Relaxed structures from a DFT study of O at the coincidence interface of Cu(111) with Al-terminated wurtzite AlN(0001)

They can include metastable forms and reference structures, such as a clean host or a free molecule. Learned potentials proposed many of the starting structures, and made any amorphous part.

A periodic cell (Al36Cu90N36O), relaxed in r2SCAN with the first 31 atoms held:
163
Lattice="8.849 2.1896 0 -6.3207 6.5687 0 0 0 24.834" pbc="T T T"
Al -0.415 1.695 21.163
Al 2.532 2.424 21.188
Al 5.483 3.158 21.188
Al -2.521 3.887 21.188
Al 0.422 4.62 21.188
Al 3.372 5.347 21.188
Al -4.635 6.074 21.163
Al -1.684 6.802 21.188
Al 1.267 7.54 21.163
N 2.532 8.752 21.696
N -2.098 2.185 21.773
N 0.848 2.913 21.769
N 1.684 5.836 21.773
N 4.638 6.561 21.769
N -3.369 7.286 21.773
N -0.419 8.024 21.769
N 3.796 3.643 21.854
N -1.261 5.103 21.875
Cu 6.308 2.039 23.657
Cu -1.423 2.164 23.677
Cu 3.806 2.225 23.672
Cu 1.15 2.269 23.657
Cu 2.563 4.343 23.672
Cu 5.019 4.361 23.672
Cu 1.365 6.432 23.677
Cu 3.929 6.621 23.657
Cu -3.725 6.712 23.677
Cu 2.532 8.752 23.653
Cu -0.07 4.348 23.751
Cu -2.51 4.449 23.751
Cu -1.202 6.512 23.751
Cu -0.017 1.484 0.859
Cu 2.503 1.52 0.882
Cu 5.046 1.475 0.902
Cu 6.311 3.631 0.888
Cu -1.27 3.652 0.94
Cu 1.27 3.695 0.903
Cu 3.797 3.673 0.908
Cu -5.04 5.883 0.858
Cu -2.536 5.885 0.938
Cu 0.031 5.867 0.939
Cu 2.58 5.873 0.885
Cu 5.077 5.851 0.904
Cu 1.281 8.036 0.861
Cu 1.265 0.779 2.955
Cu -2.526 2.96 2.978
Cu 0.01 2.966 2.974
Cu 2.531 2.971 2.971
Cu 5.062 2.965 2.97
Cu 7.592 2.966 2.957
Cu -3.792 5.156 2.971
Cu -1.259 5.159 2.985
Cu 1.28 5.163 2.982
Cu 3.8 5.158 2.971
Cu -2.53 7.355 2.977
Cu 0.008 7.353 2.975
Cu 2.536 7.351 2.955
Cu 0.003 0.077 5.026
Cu -1.262 2.269 5.033
Cu 1.268 2.267 5.031
Cu 3.799 2.268 5.033
Cu 6.327 2.268 5.034
Cu -2.527 4.456 5.04
Cu 0.005 4.457 5.043
Cu 2.533 4.452 5.037
Cu 5.059 4.453 5.03
Cu -3.788 6.645 5.03
Cu -1.257 6.645 5.042
Cu 1.268 6.645 5.042
Cu 3.792 6.643 5.03
Cu -0.004 1.564 7.091
Cu 2.535 1.565 7.082
Cu 5.058 1.56 7.101
Cu -1.264 3.759 7.109
Cu 1.266 3.757 7.106
Cu 3.8 3.756 7.097
Cu 6.321 3.754 7.094
Cu -5.048 5.941 7.085
Cu -2.518 5.939 7.107
Cu 0.003 5.941 7.126
Cu 2.531 5.932 7.102
Cu 5.058 5.935 7.094
Cu 1.261 8.133 7.1
Cu 1.253 0.857 9.131
Cu 2.548 3.048 9.137
Cu -3.789 5.224 9.143
Cu 2.526 7.433 9.114
Cu -2.528 3.039 9.155
Cu 5.051 3.048 9.153
Cu 7.592 3.046 9.167
Cu 0.007 3.053 9.15
Cu -1.259 5.231 9.205
Cu 1.277 5.25 9.2
Cu 3.797 5.235 9.177
Cu -2.53 7.418 9.159
Cu -0.008 7.436 9.182
Cu 1.278 2.357 11.147
Cu -1.246 2.381 11.189
Cu 6.285 2.388 11.215
Cu -3.8 6.728 11.174
Cu 3.819 6.721 11.207
Cu 3.775 2.312 11.274
Cu -2.533 4.539 11.297
Cu 0.035 4.546 11.329
Cu 2.539 4.521 11.286
Cu 5.06 4.54 11.293
Cu -1.26 6.719 11.336
Cu 1.257 6.772 11.265
O 2.638 8.142 11.885
Al 0.829 2.871 13.579
Al 3.789 3.617 13.574
Al 6.724 4.318 13.571
Al -1.272 5.065 13.599
Al 1.661 5.764 13.622
Al 4.667 6.524 13.614
Al -3.353 7.277 13.611
Al -0.426 7.974 13.612
Al 2.548 8.636 13.58
N -0.421 1.612 14.178
N 2.522 2.405 14.245
N 5.467 3.114 14.25
N 3.37 5.324 14.236
N -4.601 6.04 14.249
N -2.513 3.832 14.256
N 0.402 4.557 14.261
N -1.684 6.764 14.261
N 1.248 7.472 14.262
Al -0.421 1.654 16.113
Al 2.529 2.403 16.147
Al 3.37 5.321 16.148
Al -4.624 6.049 16.148
Al 5.476 3.128 16.15
Al -2.523 3.853 16.155
Al 0.415 4.579 16.159
Al -1.683 6.779 16.161
Al 1.259 7.5 16.156
N 2.532 8.719 16.749
N 0.837 2.874 16.755
N 3.792 3.62 16.762
N 6.75 4.34 16.755
N -1.266 5.075 16.772
N 1.684 5.795 16.767
N 4.639 6.532 16.764
N -3.366 7.272 16.768
N -0.424 7.998 16.773
Al 0.844 2.894 18.662
Al 3.794 3.629 18.66
Al 6.747 4.358 18.661
Al -1.263 5.087 18.666
Al 1.685 5.813 18.668
Al 4.638 6.544 18.667
Al -3.366 7.278 18.667
Al -0.422 8.009 18.671
Al 2.531 8.737 18.655
N -0.42 1.684 19.26
N 2.535 2.417 19.282
N 5.475 3.149 19.283
N -2.523 3.874 19.284
N 0.418 4.599 19.285
N 3.372 5.326 19.285
N -4.629 6.06 19.258
N -1.681 6.787 19.288
N 1.264 7.519 19.259
